Relaxed structures: Fm-3m Pt(111) on P-3m1 La2O2Se(0001)

9 cells of Pt(111) on 4 of La2O2Se(0001), with [01-1] along [11-20]; the film is strained by −2.4% and −2.4% in the plane and +3.4% along its normal. The learned potential PET-MAD placed the film on the substrate, for up to three pairs of terminations. DFT then relaxed up to 6 Å on each side of the interface, with the rest of the substrate held and the rest of the film rigid, and the same atoms of each slab alone.

The interface (La24O24Pt54Se12), relaxed in r2SCAN+rVV10:
114
Lattice="8.148 0 0 -4.074 7.0564 0 0 0 48" pbc="T T F"
O -0.002 2.351 7.187
O 4.072 2.351 7.187
O -2.039 5.879 7.187
O 2.035 5.879 7.187
La 2.034 1.176 7.732
La 6.108 1.176 7.732
La -0.003 4.704 7.732
La 4.071 4.704 7.732
Se -0.001 0.003 9.812
Se 4.073 0.003 9.812
Se -2.038 3.531 9.812
Se 2.036 3.531 9.812
La 0 2.352 11.886
La 4.074 2.352 11.886
La -2.037 5.88 11.886
La 2.037 5.88 11.886
O 2.037 1.176 12.516
O 6.111 1.176 12.516
O 0 4.704 12.516
O 4.074 4.704 12.516
O 0 2.352 14.286
O 4.074 2.352 14.286
O -2.037 5.88 14.286
O 2.037 5.88 14.286
La 2.037 1.176 14.916
La 6.111 1.176 14.916
La 0 4.704 14.916
La 4.074 4.704 14.916
Se 0 0 16.977
Se 4.074 0 16.977
Se -2.037 3.528 16.977
Se 2.037 3.528 16.977
La 0 2.352 19.038
La 4.074 2.352 19.038
La -2.037 5.88 19.038
La 2.037 5.88 19.038
O 2.037 1.176 19.668
O 6.111 1.176 19.668
O 0 4.704 19.668
O 4.074 4.704 19.668
O 0 2.352 21.438
O 4.074 2.352 21.438
O -2.037 5.88 21.438
O 2.037 5.88 21.438
La 2.037 1.18 22.073
La 6.112 1.176 22.064
La 0.003 4.703 22.072
La 4.071 4.703 22.073
Se 4.096 0.006 24.1
Se 8.139 0.006 24.105
Se 6.118 3.509 24.101
Se 2.039 3.529 24.204
La -2.021 5.875 25.994
La -0.033 2.321 26.274
La 4.127 2.325 26.255
La 2.05 5.928 26.275
O 6.117 1.174 26.43
O 2.053 1.075 26.759
O -0.069 4.747 26.768
O 4.176 4.748 26.764
Pt 2.066 0.424 28.753
Pt -0.623 5.069 28.774
Pt 4.742 5.062 28.761
Pt 4.792 0.386 29.093
Pt 7.495 0.385 29.099
Pt 6.142 2.723 29.091
Pt 0.704 2.733 29.247
Pt 3.413 2.739 29.212
Pt 2.063 5.093 29.245
Pt -2.035 5.906 30.942
Pt 4.766 3.577 31.446
Pt 0.698 1.17 31.496
Pt 3.381 1.176 31.456
Pt 6.112 1.2 31.481
Pt -0.702 3.584 31.458
Pt 0.642 5.909 31.463
Pt 3.428 5.903 31.493
Pt 2.041 3.549 31.562
Pt -2.08 4.402 33.735
Pt -0.738 6.723 33.745
Pt -0.724 2.033 33.798
Pt 1.996 2.019 33.828
Pt 4.711 2.03 33.801
Pt 0.621 4.389 33.803
Pt 3.362 4.383 33.824
Pt -3.418 6.721 33.774
Pt 1.991 6.733 33.8
Pt 1.927 0.51 36.119
Pt 4.643 0.51 36.119
Pt 7.359 0.51 36.119
Pt 0.569 2.862 36.119
Pt 3.285 2.862 36.119
Pt 6.001 2.862 36.119
Pt -0.789 5.215 36.119
Pt 1.927 5.215 36.119
Pt 4.643 5.215 36.119
Pt 0.571 1.293 38.452
Pt 3.287 1.293 38.452
Pt 6.003 1.293 38.452
Pt -0.787 3.645 38.452
Pt 1.929 3.645 38.452
Pt 4.645 3.645 38.452
Pt -2.145 5.997 38.452
Pt 0.571 5.997 38.452
Pt 3.287 5.997 38.452
Pt -0.79 2.077 40.826
Pt 1.926 2.077 40.826
Pt 4.642 2.077 40.826
Pt -2.148 4.43 40.826
Pt 0.568 4.43 40.826
Pt 3.284 4.43 40.826
Pt -3.506 6.782 40.826
Pt -0.79 6.782 40.826
Pt 1.926 6.782 40.826

The strained slab of Fm-3m Pt(111) alone (Pt54), relaxed in r2SCAN+rVV10:
54
Lattice="8.148 0 0 -4.074 7.0564 0 0 0 25.6" pbc="T T F"
Pt 0.127 0.011 6.923
Pt 2.843 0.011 6.923
Pt 5.559 0.011 6.923
Pt -1.231 2.363 6.923
Pt 1.485 2.363 6.923
Pt 4.201 2.363 6.923
Pt -2.589 4.715 6.923
Pt 0.127 4.715 6.923
Pt 2.843 4.715 6.923
Pt 1.239 0.94 9.295
Pt 3.955 0.94 9.295
Pt 6.671 0.94 9.295
Pt -0.119 3.292 9.295
Pt 2.597 3.292 9.295
Pt 5.313 3.292 9.295
Pt -1.477 5.644 9.295
Pt 1.239 5.644 9.295
Pt 3.955 5.644 9.295
Pt -0.425 1.903 11.634
Pt 2.291 1.903 11.633
Pt 5.007 1.903 11.634
Pt -1.783 4.255 11.634
Pt 0.933 4.255 11.634
Pt 3.649 4.255 11.634
Pt -3.141 6.607 11.633
Pt -0.425 6.607 11.634
Pt 2.291 6.607 11.634
Pt 2.125 0.432 13.963
Pt 4.841 0.432 13.963
Pt 7.557 0.432 13.963
Pt 0.767 2.784 13.963
Pt 3.483 2.784 13.963
Pt 6.199 2.784 13.963
Pt -0.591 5.136 13.963
Pt 2.125 5.136 13.963
Pt 4.841 5.136 13.963
Pt 0.768 1.215 16.296
Pt 3.485 1.215 16.296
Pt 6.201 1.215 16.296
Pt -0.59 3.567 16.296
Pt 2.126 3.567 16.296
Pt 4.843 3.567 16.296
Pt -1.948 5.919 16.296
Pt 0.768 5.919 16.296
Pt 3.485 5.919 16.296
Pt -0.593 1.999 18.671
Pt 2.123 1.999 18.671
Pt 4.839 1.999 18.671
Pt -1.951 4.351 18.671
Pt 0.765 4.351 18.671
Pt 3.481 4.351 18.671
Pt -3.309 6.703 18.671
Pt -0.593 6.703 18.671
Pt 2.123 6.703 18.671
